Relaxed structures from a DFT study of these cases:
- trichloro(cyclopentadienyl)hafnium adsorbed on Cu2O(100) with 5.6 bridging OH per nm² (a model of copper's native oxide)
- the reaction HfCpCl3 → Hf(C5H5)Cl2* + Cl* (with one of the surface's OH pulled off it and onto the Hf, so that the unit has no bond to the surface; HfCpCl3 = trichloro(cyclopentadienyl)hafnium) on Cu2O(100) with 5.6 bridging OH per nm² (a model of copper's native oxide)
- the reaction O-H* + HfCpCl3 → O-Hf(C5H5)Cl2* + HCl (HfCpCl3 = trichloro(cyclopentadienyl)hafnium) on Cu2O(100) with 5.6 bridging OH per nm² (a model of copper's native oxide)
- the reaction O-H* + HfCpCl3 → O-HfCl3* + CpH (HfCpCl3 = trichloro(cyclopentadienyl)hafnium) on Cu2O(100) with 5.6 bridging OH per nm² (a model of copper's native oxide)

They can include metastable forms and reference structures, such as a clean host or a free molecule. Learned potentials proposed many of the starting structures, and made any amorphous part.

A slab (Cu64H16O40), relaxed in r2SCAN+rVV10 with the first 56 atoms held:
120
Lattice="11.9648 0 0 0 11.9648 0 0 0 30" pbc="T T F"
H 2.984 0.804 6.008
H 8.967 0.816 6.012
H 5.975 3.802 6.002
H 11.955 3.81 6.005
H 2.991 6.791 6.003
H 8.97 6.787 6
H -0.001 9.783 6.015
H 5.982 9.79 6.003
O 5.976 2.989 6.521
O 11.957 2.994 6.521
O 2.989 5.976 6.522
O 8.971 5.975 6.521
O 5.98 8.975 6.521
O 11.962 8.967 6.53
O 2.984 11.954 6.526
O 8.966 11.963 6.525
Cu 1.565 0.014 7.71
Cu 4.402 0.014 7.711
Cu 7.549 0.019 7.712
Cu 10.384 0.017 7.71
Cu 1.411 3.013 7.706
Cu 4.558 3.011 7.706
Cu 7.394 3.013 7.707
Cu 10.54 3.014 7.707
Cu 1.57 6.001 7.706
Cu 4.406 5.999 7.708
Cu 7.552 5.999 7.706
Cu 10.388 6.001 7.708
Cu 1.416 8.988 7.714
Cu 4.563 8.997 7.706
Cu 7.397 8.995 7.708
Cu 10.542 8.988 7.713
O 5.975 0.001 8.656
O 2.984 2.988 8.651
O 8.967 2.99 8.653
O 5.98 5.982 8.652
O 11.962 5.983 8.652
O 2.992 8.972 8.655
O 8.968 8.971 8.656
O 11.957 11.963 8.655
Cu 2.983 1.487 9.714
Cu 5.978 1.505 9.71
Cu 8.969 1.488 9.714
Cu 11.958 1.503 9.708
Cu 2.985 4.491 9.708
Cu 5.98 4.481 9.716
Cu 8.97 4.493 9.71
Cu 11.96 4.482 9.714
Cu 2.989 7.469 9.715
Cu 5.978 7.486 9.708
Cu 8.969 7.469 9.718
Cu 11.961 7.485 9.71
Cu 2.986 10.476 9.71
Cu 5.977 10.464 9.718
Cu 8.969 10.476 9.71
Cu 11.958 10.46 9.715
O 5.973 2.99 10.793
O 11.947 2.99 10.789
O 2.996 5.977 10.79
O 8.976 5.978 10.792
O 5.975 8.97 10.79
O 11.961 8.97 10.79
O 2.989 11.962 10.792
O 8.979 11.962 10.789
Cu 1.472 2.986 11.866
Cu 4.475 2.984 11.861
Cu 7.461 2.99 11.872
Cu 10.457 2.985 11.869
Cu 1.508 5.976 11.867
Cu 4.491 5.981 11.861
Cu 7.489 5.975 11.871
Cu 10.471 5.978 11.864
Cu 1.489 8.968 11.862
Cu 4.488 8.968 11.87
Cu 7.47 8.965 11.86
Cu 10.474 8.969 11.867
Cu 1.502 11.959 11.872
Cu 4.487 11.953 11.86
Cu 7.49 11.958 11.865
Cu 10.467 11.961 11.87
O 2.974 2.983 12.929
O 8.958 2.986 12.935
O 0.008 5.978 12.926
O 5.988 5.982 12.93
O 2.986 8.968 12.929
O 8.971 8.969 12.922
O 5.989 11.947 12.922
O 0.003 11.959 12.934
Cu 3.023 1.412 13.881
Cu 8.958 1.414 13.88
Cu 5.968 1.556 13.868
Cu 11.961 1.568 13.877
Cu 5.959 4.407 13.873
Cu 11.962 4.406 13.873
Cu 3.026 4.555 13.879
Cu 8.987 4.56 13.879
Cu 3.001 7.39 13.867
Cu 8.992 7.401 13.874
Cu 0.021 7.55 13.875
Cu 6.005 7.553 13.879
Cu 0.021 10.384 13.879
Cu 6.008 10.378 13.875
Cu 2.997 10.545 13.869
Cu 8.97 10.537 13.874
O 5.996 2.979 15.045
O 11.924 2.989 15.058
O 3.007 5.976 15.063
O 8.959 5.985 15.055
O 5.967 8.967 15.07
O 11.957 8.966 15.063
O 3.006 11.957 15.066
O 8.904 11.953 15.053
H 0.762 2.991 15.593
H 5.198 2.971 15.587
H 3.833 6.009 15.562
H 9.757 5.983 15.596
H 0.801 8.965 15.59
H 6.774 8.967 15.6
H 3.833 11.923 15.563
H 9.686 11.962 15.618

A slab (C5Cl2Cu64H20HfO40), relaxed in r2SCAN+rVV10 with the first 56 atoms held:
132
Lattice="11.9648 0 0 0 11.9648 0 0 0 30" pbc="T T F"
H 2.984 0.804 6.008
H 8.967 0.816 6.012
H 5.975 3.802 6.002
H 11.955 3.81 6.005
H 2.991 6.791 6.003
H 8.97 6.787 6
H -0.001 9.783 6.015
H 5.982 9.79 6.003
O 5.976 2.989 6.521
O 11.957 2.994 6.521
O 2.989 5.976 6.522
O 8.971 5.975 6.521
O 5.98 8.975 6.521
O 11.962 8.967 6.53
O 2.984 11.954 6.526
O 8.966 11.963 6.525
Cu 1.565 0.014 7.71
Cu 4.402 0.014 7.711
Cu 7.549 0.019 7.712
Cu 10.384 0.017 7.71
Cu 1.411 3.013 7.706
Cu 4.558 3.011 7.706
Cu 7.394 3.013 7.707
Cu 10.54 3.014 7.707
Cu 1.57 6.001 7.706
Cu 4.406 5.999 7.708
Cu 7.552 5.999 7.706
Cu 10.388 6.001 7.708
Cu 1.416 8.988 7.714
Cu 4.563 8.997 7.706
Cu 7.397 8.995 7.708
Cu 10.542 8.988 7.713
O 5.975 0.001 8.656
O 2.984 2.988 8.651
O 8.967 2.99 8.653
O 5.98 5.982 8.652
O 11.962 5.983 8.652
O 2.992 8.972 8.655
O 8.968 8.971 8.656
O 11.957 11.963 8.655
Cu 2.983 1.487 9.714
Cu 5.978 1.505 9.71
Cu 8.969 1.488 9.714
Cu 11.958 1.503 9.708
Cu 2.985 4.491 9.708
Cu 5.98 4.481 9.716
Cu 8.97 4.493 9.71
Cu 11.96 4.482 9.714
Cu 2.989 7.469 9.715
Cu 5.978 7.486 9.708
Cu 8.969 7.469 9.718
Cu 11.961 7.485 9.71
Cu 2.986 10.476 9.71
Cu 5.977 10.464 9.718
Cu 8.969 10.476 9.71
Cu 11.958 10.46 9.715
O 0.029 2.989 10.786
O 5.988 2.99 10.792
O 2.981 5.976 10.789
O 8.989 5.978 10.792
O 5.991 8.97 10.791
O 11.947 8.971 10.791
O 2.957 11.962 10.793
O 8.94 11.963 10.788
Cu 7.436 11.953 11.847
Cu 1.515 2.989 11.871
Cu 4.506 2.981 11.88
Cu 7.489 3.019 11.854
Cu 10.506 3.013 11.859
Cu 1.5 5.983 11.878
Cu 4.481 5.973 11.851
Cu 7.499 5.978 11.866
Cu 10.474 5.986 11.876
Cu 1.479 8.968 11.857
Cu 4.494 8.965 11.858
Cu 7.479 8.951 11.875
Cu 10.468 8.966 11.881
Cu 1.461 11.956 11.864
Cu 4.453 11.95 11.861
Cu 10.416 11.963 11.879
O 11.921 -0.001 12.927
O 3.008 2.992 12.948
O 9.001 3.048 12.906
O 0.006 5.984 12.946
O 5.987 5.961 12.908
O 2.986 8.96 12.908
O 8.976 8.965 12.95
O 5.947 11.941 12.928
Cu 8.858 1.446 13.79
Cu 6.023 1.58 13.836
Cu 8.813 10.58 13.817
Cu 2.99 1.412 13.884
Cu 0.057 1.573 13.862
Cu 0.046 4.407 13.883
Cu 6.029 4.412 13.886
Cu 3.046 4.566 13.895
Cu 9.004 4.592 13.898
Cu 3.005 7.392 13.863
Cu 8.971 7.403 13.915
Cu 5.977 7.516 13.879
Cu 0.021 7.559 13.889
Cu 0.013 10.399 13.882
Cu 5.954 10.355 13.873
Cu 2.964 10.532 13.858
O 8.688 0.052 14.965
O 6.171 2.986 15.046
O 5.867 8.929 15.048
O 2.915 11.946 15.043
O 0.077 2.982 15.063
O 3.016 5.989 15.073
O 8.937 5.988 15.102
O 11.958 8.982 15.065
H 0.921 2.988 15.533
H 3.842 6.035 15.571
H 0.8 8.988 15.593
H 3.713 11.917 15.592
H 5.431 2.937 15.662
H 9.729 6.012 15.653
H 6.607 8.934 15.673
H 10.748 1.57 16.522
Cl 5.753 0.116 16.829
H 8.487 2.977 16.781
Hf 8.137 11.85 16.783
C 10.004 1.423 17.292
Cl 8.439 9.54 17.252
C 8.812 2.174 17.43
C 10.012 0.43 18.302
H 10.772 11.642 18.446
C 8.097 1.659 18.543
H 7.138 2.008 18.892
C 8.837 0.585 19.083
H 8.544 11.927 19.915

A slab (C5Cl2Cu64H20HfO40), relaxed in r2SCAN+rVV10 with the first 56 atoms held:
132
Lattice="11.9648 0 0 0 11.9648 0 0 0 30" pbc="T T F"
H 2.984 0.804 6.008
H 8.967 0.816 6.012
H 5.975 3.802 6.002
H 11.955 3.81 6.005
H 2.991 6.791 6.003
H 8.97 6.787 6
H -0.001 9.783 6.015
H 5.982 9.79 6.003
O 5.976 2.989 6.521
O 11.957 2.994 6.521
O 2.989 5.976 6.522
O 8.971 5.975 6.521
O 5.98 8.975 6.521
O 11.962 8.967 6.53
O 2.984 11.954 6.526
O 8.966 11.963 6.525
Cu 1.565 0.014 7.71
Cu 4.402 0.014 7.711
Cu 7.549 0.019 7.712
Cu 10.384 0.017 7.71
Cu 1.411 3.013 7.706
Cu 4.558 3.011 7.706
Cu 7.394 3.013 7.707
Cu 10.54 3.014 7.707
Cu 1.57 6.001 7.706
Cu 4.406 5.999 7.708
Cu 7.552 5.999 7.706
Cu 10.388 6.001 7.708
Cu 1.416 8.988 7.714
Cu 4.563 8.997 7.706
Cu 7.397 8.995 7.708
Cu 10.542 8.988 7.713
O 5.975 0.001 8.656
O 2.984 2.988 8.651
O 8.967 2.99 8.653
O 5.98 5.982 8.652
O 11.962 5.983 8.652
O 2.992 8.972 8.655
O 8.968 8.971 8.656
O 11.957 11.963 8.655
Cu 2.983 1.487 9.714
Cu 5.978 1.505 9.71
Cu 8.969 1.488 9.714
Cu 11.958 1.503 9.708
Cu 2.985 4.491 9.708
Cu 5.98 4.481 9.716
Cu 8.97 4.493 9.71
Cu 11.96 4.482 9.714
Cu 2.989 7.469 9.715
Cu 5.978 7.486 9.708
Cu 8.969 7.469 9.718
Cu 11.961 7.485 9.71
Cu 2.986 10.476 9.71
Cu 5.977 10.464 9.718
Cu 8.969 10.476 9.71
Cu 11.958 10.46 9.715
O 5.967 2.989 10.792
O 11.963 2.99 10.786
O 2.983 5.977 10.792
O 8.973 5.977 10.792
O 0.002 8.971 10.791
O 5.961 8.971 10.789
O 2.999 11.962 10.795
O 8.972 11.962 10.787
Cu 10.473 11.956 11.844
Cu 1.487 2.985 11.864
Cu 4.474 2.981 11.865
Cu 7.456 3.012 11.867
Cu 10.474 3.022 11.86
Cu 1.496 5.989 11.875
Cu 4.477 5.972 11.868
Cu 7.484 5.975 11.869
Cu 10.46 5.989 11.875
Cu 7.456 8.934 11.857
Cu 10.474 8.932 11.861
Cu 1.49 8.978 11.871
Cu 4.473 8.975 11.868
Cu 1.505 11.961 11.867
Cu 4.492 11.956 11.875
Cu 7.488 11.955 11.868
O 11.961 -0.001 12.92
O 2.98 2.979 12.936
O 8.967 3.04 12.912
O 5.984 5.968 12.927
O 11.96 6.007 12.939
O 8.963 8.905 12.905
O 2.983 8.986 12.943
O 5.999 11.95 12.938
Cu 9.021 10.539 13.747
Cu 9.051 1.437 13.794
Cu 0.024 1.591 13.844
Cu 2.977 1.409 13.893
Cu 5.886 1.556 13.882
Cu 0.022 4.429 13.877
Cu 5.913 4.409 13.89
Cu 2.976 4.561 13.872
Cu 8.967 4.573 13.915
Cu 2.984 7.403 13.878
Cu 8.943 7.363 13.901
Cu 5.909 7.537 13.878
Cu 0.02 7.575 13.896
Cu 0.032 10.383 13.86
Cu 5.908 10.381 13.887
Cu 2.979 10.556 13.898
O 9.071 11.962 14.913
O 5.73 2.984 15.041
O 5.77 8.956 15.044
O 2.913 0.002 15.094
O 0.019 2.999 15.052
O 2.927 5.98 15.058
O 8.878 5.969 15.113
O 0.034 8.994 15.088
H 0.85 2.997 15.545
H 0.883 8.988 15.549
H 3.706 0.006 15.645
H 3.726 5.978 15.6
H 6.413 2.934 15.72
H 9.658 6.001 15.681
H 6.515 8.953 15.665
H 11.925 0.004 16.278
Hf 8.873 11.495 16.75
H 10.499 2.181 16.873
Cl 8.503 9.138 16.875
C 11.252 0.106 17.12
Cl 6.737 0.468 17.211
C 10.492 1.259 17.438
H 11.334 10.06 18.071
C 10.945 11.067 18.069
C 9.726 0.967 18.596
C 10.008 11.602 18.987
H 9.029 1.634 19.079
H 9.554 11.072 19.81

A slab (Cu64H16O40), relaxed in r2SCAN+rVV10 with the first 56 atoms held:
120
Lattice="11.9648 0 0 0 11.9648 0 0 0 30" pbc="T T F"
H 2.984 0.804 6.008
H 8.967 0.816 6.012
H 5.975 3.802 6.002
H 11.955 3.81 6.005
H 2.991 6.791 6.003
H 8.97 6.787 6
H -0.001 9.783 6.015
H 5.982 9.79 6.003
O 5.976 2.989 6.521
O 11.957 2.994 6.521
O 2.989 5.976 6.522
O 8.971 5.975 6.521
O 5.98 8.975 6.521
O 11.962 8.967 6.53
O 2.984 11.954 6.526
O 8.966 11.963 6.525
Cu 1.565 0.014 7.71
Cu 4.402 0.014 7.711
Cu 7.549 0.019 7.712
Cu 10.384 0.017 7.71
Cu 1.411 3.013 7.706
Cu 4.558 3.011 7.706
Cu 7.394 3.013 7.707
Cu 10.54 3.014 7.707
Cu 1.57 6.001 7.706
Cu 4.406 5.999 7.708
Cu 7.552 5.999 7.706
Cu 10.388 6.001 7.708
Cu 1.416 8.988 7.714
Cu 4.563 8.997 7.706
Cu 7.397 8.995 7.708
Cu 10.542 8.988 7.713
O 5.975 0.001 8.656
O 2.984 2.988 8.651
O 8.967 2.99 8.653
O 5.98 5.982 8.652
O 11.962 5.983 8.652
O 2.992 8.972 8.655
O 8.968 8.971 8.656
O 11.957 11.963 8.655
Cu 2.983 1.487 9.714
Cu 5.978 1.505 9.71
Cu 8.969 1.488 9.714
Cu 11.958 1.503 9.708
Cu 2.985 4.491 9.708
Cu 5.98 4.481 9.716
Cu 8.97 4.493 9.71
Cu 11.96 4.482 9.714
Cu 2.989 7.469 9.715
Cu 5.978 7.486 9.708
Cu 8.969 7.469 9.718
Cu 11.961 7.485 9.71
Cu 2.986 10.476 9.71
Cu 5.977 10.464 9.718
Cu 8.969 10.476 9.71
Cu 11.958 10.46 9.715
O 5.986 2.991 10.792
O 11.962 2.99 10.788
O 2.96 5.977 10.792
O 8.95 5.978 10.795
O 0.01 8.97 10.792
O 5.984 8.97 10.79
O 2.995 11.962 10.788
O 8.967 11.962 10.787
Cu 7.482 0.001 11.866
Cu 1.494 2.981 11.858
Cu 4.498 2.993 11.869
Cu 7.482 2.983 11.863
Cu 10.477 2.988 11.871
Cu 1.459 5.975 11.86
Cu 4.441 5.973 11.881
Cu 7.446 5.975 11.86
Cu 10.43 5.978 11.884
Cu 1.508 8.974 11.861
Cu 4.499 8.963 11.871
Cu 7.482 8.97 11.858
Cu 10.488 8.963 11.871
Cu 1.505 11.961 11.859
Cu 4.487 11.962 11.859
Cu 10.462 11.959 11.852
O 5.984 0.007 12.925
O 2.996 2.988 12.923
O 8.979 2.981 12.932
O 5.945 5.967 12.933
O 11.929 5.977 12.943
O 3.004 8.966 12.934
O 8.984 8.971 12.923
O -0.001 11.957 12.909
Cu 3.017 1.417 13.873
Cu 9.001 1.407 13.877
Cu 0.007 1.561 13.858
Cu 5.986 1.577 13.873
Cu 0.011 4.397 13.881
Cu 5.992 4.399 13.889
Cu 2.921 4.558 13.873
Cu 8.911 4.558 13.871
Cu 2.921 7.391 13.876
Cu 8.907 7.398 13.867
Cu 6.002 7.546 13.873
Cu 0.029 7.556 13.883
Cu 0.019 10.389 13.861
Cu 5.992 10.394 13.861
Cu 3.025 10.544 13.874
Cu 9.003 10.541 13.874
O 5.986 8.976 15.046
O 5.97 2.98 15.074
O 11.962 2.968 15.056
O 2.887 5.973 15.061
O 8.887 5.979 15.052
O 0.031 8.984 15.059
O 2.983 11.963 15.058
O 8.964 11.955 15.064
H 2.042 5.97 15.528
H 8.049 5.976 15.532
H 3.786 0.001 15.593
H 0.815 2.942 15.567
H 6.788 2.951 15.586
H 0.861 9.015 15.551
H 6.805 9.005 15.557
H 9.769 11.956 15.595

A slab (Cl3Cu64H15HfO40), relaxed in r2SCAN+rVV10 with the first 56 atoms held:
123
Lattice="11.9648 0 0 0 11.9648 0 0 0 30" pbc="T T F"
H 2.984 0.804 6.008
H 8.967 0.816 6.012
H 5.975 3.802 6.002
H 11.955 3.81 6.005
H 2.991 6.791 6.003
H 8.97 6.787 6
H -0.001 9.783 6.015
H 5.982 9.79 6.003
O 5.976 2.989 6.521
O 11.957 2.994 6.521
O 2.989 5.976 6.522
O 8.971 5.975 6.521
O 5.98 8.975 6.521
O 11.962 8.967 6.53
O 2.984 11.954 6.526
O 8.966 11.963 6.525
Cu 1.565 0.014 7.71
Cu 4.402 0.014 7.711
Cu 7.549 0.019 7.712
Cu 10.384 0.017 7.71
Cu 1.411 3.013 7.706
Cu 4.558 3.011 7.706
Cu 7.394 3.013 7.707
Cu 10.54 3.014 7.707
Cu 1.57 6.001 7.706
Cu 4.406 5.999 7.708
Cu 7.552 5.999 7.706
Cu 10.388 6.001 7.708
Cu 1.416 8.988 7.714
Cu 4.563 8.997 7.706
Cu 7.397 8.995 7.708
Cu 10.542 8.988 7.713
O 5.975 0.001 8.656
O 2.984 2.988 8.651
O 8.967 2.99 8.653
O 5.98 5.982 8.652
O 11.962 5.983 8.652
O 2.992 8.972 8.655
O 8.968 8.971 8.656
O 11.957 11.963 8.655
Cu 2.983 1.487 9.714
Cu 5.978 1.505 9.71
Cu 8.969 1.488 9.714
Cu 11.958 1.503 9.708
Cu 2.985 4.491 9.708
Cu 5.98 4.481 9.716
Cu 8.97 4.493 9.71
Cu 11.96 4.482 9.714
Cu 2.989 7.469 9.715
Cu 5.978 7.486 9.708
Cu 8.969 7.469 9.718
Cu 11.961 7.485 9.71
Cu 2.986 10.476 9.71
Cu 5.977 10.464 9.718
Cu 8.969 10.476 9.71
Cu 11.958 10.46 9.715
O 5.987 2.992 10.792
O 11.906 2.991 10.781
O 2.992 5.974 10.788
O 9.065 5.976 10.784
O 0.011 8.969 10.793
O 5.936 8.976 10.789
O 3.046 11.958 10.793
O 8.885 11.963 10.797
Cu 1.456 2.956 11.817
Cu 4.525 5.994 11.804
Cu 7.553 6.007 11.818
Cu 7.436 9.006 11.848
Cu 10.466 9 11.848
Cu 1.515 11.939 11.813
Cu 10.409 11.952 11.831
Cu 4.497 0.045 11.932
Cu 7.429 0.062 11.934
Cu 4.492 2.963 11.857
Cu 7.436 2.982 11.918
Cu 10.428 2.962 11.875
Cu 1.541 5.966 11.916
Cu 10.546 5.979 11.877
Cu 1.484 8.905 11.897
Cu 4.458 8.927 11.882
O 6.041 6.015 12.846
O 11.952 11.94 12.832
O 2.96 2.923 12.864
O 8.948 9.031 12.886
O 8.942 2.937 12.962
O 0.051 5.993 12.985
O 2.98 8.798 12.97
O 5.961 0.186 13.053
Cu 5.96 4.351 13.676
Cu 3.083 4.578 13.686
Cu 2.869 1.346 13.828
Cu 0.013 1.522 13.824
Cu 9.029 7.452 13.818
Cu 6.01 7.583 13.816
Cu 11.917 10.402 13.836
Cu 8.99 1.387 13.935
Cu 0.04 4.4 13.891
Cu 9.039 4.534 13.85
Cu 3.231 7.244 13.925
Cu 11.886 7.575 13.909
Cu 2.921 10.386 13.876
Cu 5.943 10.522 13.905
Cu 8.944 10.57 13.887
Cu 5.763 1.768 13.997
O 9.183 6.003 14.935
O 11.946 2.936 14.999
O 3.473 5.807 15.044
O 5.854 9.02 14.968
O 11.767 9.021 15.049
O 2.693 11.848 14.954
O 8.898 11.947 15.119
O 5.736 3.222 15.257
H 0.756 2.913 15.582
H 8.466 5.989 15.588
H 6.606 3.27 15.684
H 0.53 9.029 15.681
H 6.532 9 15.652
H 3.313 11.906 15.69
H 9.681 11.922 15.683
Hf 4.341 4.703 16.323
Cl 2.986 2.705 16.497
Cl 6.536 5.679 16.741
Cl 3.519 5.58 18.331

A slab (C5Cl3Cu64H21HfO40), relaxed in r2SCAN+rVV10 with the first 56 atoms held:
134
Lattice="11.9648 0 0 0 11.9648 0 0 0 30" pbc="T T F"
H 2.984 0.804 6.008
H 8.967 0.816 6.012
H 5.975 3.802 6.002
H 11.955 3.81 6.005
H 2.991 6.791 6.003
H 8.97 6.787 6
H -0.001 9.783 6.015
H 5.982 9.79 6.003
O 5.976 2.989 6.521
O 11.957 2.994 6.521
O 2.989 5.976 6.522
O 8.971 5.975 6.521
O 5.98 8.975 6.521
O 11.962 8.967 6.53
O 2.984 11.954 6.526
O 8.966 11.963 6.525
Cu 1.565 0.014 7.71
Cu 4.402 0.014 7.711
Cu 7.549 0.019 7.712
Cu 10.384 0.017 7.71
Cu 1.411 3.013 7.706
Cu 4.558 3.011 7.706
Cu 7.394 3.013 7.707
Cu 10.54 3.014 7.707
Cu 1.57 6.001 7.706
Cu 4.406 5.999 7.708
Cu 7.552 5.999 7.706
Cu 10.388 6.001 7.708
Cu 1.416 8.988 7.714
Cu 4.563 8.997 7.706
Cu 7.397 8.995 7.708
Cu 10.542 8.988 7.713
O 5.975 0.001 8.656
O 2.984 2.988 8.651
O 8.967 2.99 8.653
O 5.98 5.982 8.652
O 11.962 5.983 8.652
O 2.992 8.972 8.655
O 8.968 8.971 8.656
O 11.957 11.963 8.655
Cu 2.983 1.487 9.714
Cu 5.978 1.505 9.71
Cu 8.969 1.488 9.714
Cu 11.958 1.503 9.708
Cu 2.985 4.491 9.708
Cu 5.98 4.481 9.716
Cu 8.97 4.493 9.71
Cu 11.96 4.482 9.714
Cu 2.989 7.469 9.715
Cu 5.978 7.486 9.708
Cu 8.969 7.469 9.718
Cu 11.961 7.485 9.71
Cu 2.986 10.476 9.71
Cu 5.977 10.464 9.718
Cu 8.969 10.476 9.71
Cu 11.958 10.46 9.715
O 0.058 2.99 10.789
O 5.989 2.992 10.788
O 3.016 5.975 10.785
O 8.925 5.978 10.796
O 0.032 8.97 10.782
O 5.988 8.972 10.792
O 2.965 11.959 10.804
O 8.884 11.963 10.785
Cu 10.399 0 11.819
Cu 7.504 3.005 11.829
Cu 10.514 2.995 11.841
Cu 1.517 5.941 11.844
Cu 10.448 5.957 11.833
Cu 7.502 8.958 11.842
Cu 10.497 8.954 11.837
Cu 1.428 11.952 11.81
Cu 1.557 2.946 11.872
Cu 4.523 2.929 11.89
Cu 4.48 6.018 11.894
Cu 7.446 6.022 11.901
Cu 1.491 9.009 11.901
Cu 4.503 8.957 11.874
Cu 4.423 11.942 11.915
Cu 7.389 11.952 11.867
O 9.004 3.02 12.887
O 0.003 5.942 12.876
O 3.002 8.94 12.937
O 9.007 8.943 12.905
O 11.897 11.932 12.873
O 3.046 2.842 12.967
O 5.952 6.106 12.99
O 5.91 11.903 12.979
Cu 2.632 1.222 13.808
Cu 9.023 1.446 13.838
Cu 6.194 1.548 13.82
Cu 11.902 1.566 13.81
Cu 0.04 4.384 13.85
Cu 2.967 4.458 13.844
Cu 2.924 7.33 13.843
Cu 0.001 7.512 13.829
Cu 6.345 10.312 13.84
Cu 11.823 10.337 13.796
Cu 9.04 10.535 13.84
Cu 6.154 4.499 13.852
Cu 9.047 4.572 13.87
Cu 9.099 7.372 13.859
Cu 6.258 7.626 13.98
Cu 3.765 9.759 14.382
O 6.444 3.023 14.899
O 9.107 0.009 14.993
O 11.963 2.968 15.029
O 2.868 5.896 15.009
O 11.9 8.931 15.01
O 9.094 5.979 15.073
O 6.604 8.995 15.202
Cl 2.062 11.837 15.429
H 0.821 2.927 15.534
H 7.526 8.945 15.486
H 0.776 8.99 15.481
H 8.346 0.038 15.592
H 5.811 2.969 15.631
H 3.649 5.895 15.575
H 9.926 5.957 15.563
O 4.489 10.369 15.993
H 5.347 9.895 16.077
Cl 3.73 2.474 16.597
Hf 4.053 0.088 17.057
Cl 6.442 0.412 17.148
H 1.174 11.427 18.212
H 2.957 9.422 18.319
C 2.175 11.488 18.609
C 3.111 10.428 18.677
C 2.787 0.684 19.139
H 2.341 1.664 19.195
C 4.306 10.938 19.231
H 5.224 10.39 19.38
C 4.105 0.349 19.515
H 4.846 1.026 19.911

A slab (Cu64H16O40), relaxed in r2SCAN+rVV10 with the first 56 atoms held:
120
Lattice="11.9648 0 0 0 11.9648 0 0 0 30" pbc="T T F"
H 2.984 0.804 6.008
H 8.967 0.816 6.012
H 5.975 3.802 6.002
H 11.955 3.81 6.005
H 2.991 6.791 6.003
H 8.97 6.787 6
H -0.001 9.783 6.015
H 5.982 9.79 6.003
O 5.976 2.989 6.521
O 11.957 2.994 6.521
O 2.989 5.976 6.522
O 8.971 5.975 6.521
O 5.98 8.975 6.521
O 11.962 8.967 6.53
O 2.984 11.954 6.526
O 8.966 11.963 6.525
Cu 1.565 0.014 7.71
Cu 4.402 0.014 7.711
Cu 7.549 0.019 7.712
Cu 10.384 0.017 7.71
Cu 1.411 3.013 7.706
Cu 4.558 3.011 7.706
Cu 7.394 3.013 7.707
Cu 10.54 3.014 7.707
Cu 1.57 6.001 7.706
Cu 4.406 5.999 7.708
Cu 7.552 5.999 7.706
Cu 10.388 6.001 7.708
Cu 1.416 8.988 7.714
Cu 4.563 8.997 7.706
Cu 7.397 8.995 7.708
Cu 10.542 8.988 7.713
O 5.975 0.001 8.656
O 2.984 2.988 8.651
O 8.967 2.99 8.653
O 5.98 5.982 8.652
O 11.962 5.983 8.652
O 2.992 8.972 8.655
O 8.968 8.971 8.656
O 11.957 11.963 8.655
Cu 2.983 1.487 9.714
Cu 5.978 1.505 9.71
Cu 8.969 1.488 9.714
Cu 11.958 1.503 9.708
Cu 2.985 4.491 9.708
Cu 5.98 4.481 9.716
Cu 8.97 4.493 9.71
Cu 11.96 4.482 9.714
Cu 2.989 7.469 9.715
Cu 5.978 7.486 9.708
Cu 8.969 7.469 9.718
Cu 11.961 7.485 9.71
Cu 2.986 10.476 9.71
Cu 5.977 10.464 9.718
Cu 8.969 10.476 9.71
Cu 11.958 10.46 9.715
O 5.973 2.99 10.793
O 11.952 2.989 10.788
O 3.003 5.977 10.789
O 8.968 5.978 10.791
O 5.988 8.97 10.791
O 11.962 8.97 10.79
O 2.968 11.963 10.793
O 8.98 11.963 10.79
Cu 10.462 0 11.878
Cu 1.473 2.99 11.87
Cu 4.473 2.985 11.858
Cu 7.46 2.995 11.873
Cu 10.463 2.991 11.867
Cu 1.511 5.974 11.86
Cu 4.495 5.975 11.864
Cu 7.487 5.97 11.879
Cu 10.467 5.982 11.856
Cu 1.492 8.971 11.86
Cu 4.5 8.965 11.868
Cu 7.484 8.968 11.86
Cu 10.479 8.976 11.873
Cu 4.467 11.947 11.856
Cu 1.484 11.963 11.878
Cu 7.482 11.957 11.856
O 2.976 2.988 12.93
O 8.962 3.008 12.928
O 0.008 5.981 12.912
O 5.988 5.964 12.941
O 2.994 8.969 12.92
O 8.978 8.982 12.932
O 5.974 11.936 12.911
O 11.955 11.962 12.948
Cu 3.003 1.414 13.877
Cu 8.964 1.435 13.869
Cu 5.944 1.543 13.86
Cu 11.951 1.574 13.886
Cu 5.943 4.383 13.877
Cu 11.959 4.417 13.869
Cu 3.029 4.562 13.878
Cu 8.996 4.575 13.882
Cu 3.008 7.395 13.865
Cu 8.998 7.412 13.878
Cu 0.033 7.545 13.87
Cu 6.009 7.546 13.873
Cu 0.014 10.386 13.888
Cu 6.018 10.374 13.877
Cu 2.995 10.543 13.863
Cu 8.953 10.55 13.884
O 8.999 0.015 15.047
O 5.932 2.953 15.055
O 11.905 3.005 15.053
O 3.014 5.983 15.062
O 8.966 5.997 15.06
O 6.002 8.96 15.069
O 11.956 8.956 15.057
O 2.993 11.956 15.059
H 5.092 2.947 15.531
H 8.211 0.045 15.602
H 0.724 3.004 15.615
H 3.84 6.015 15.561
H 9.767 5.995 15.599
H 6.829 8.936 15.568
H 0.787 8.963 15.601
H 3.82 11.93 15.556
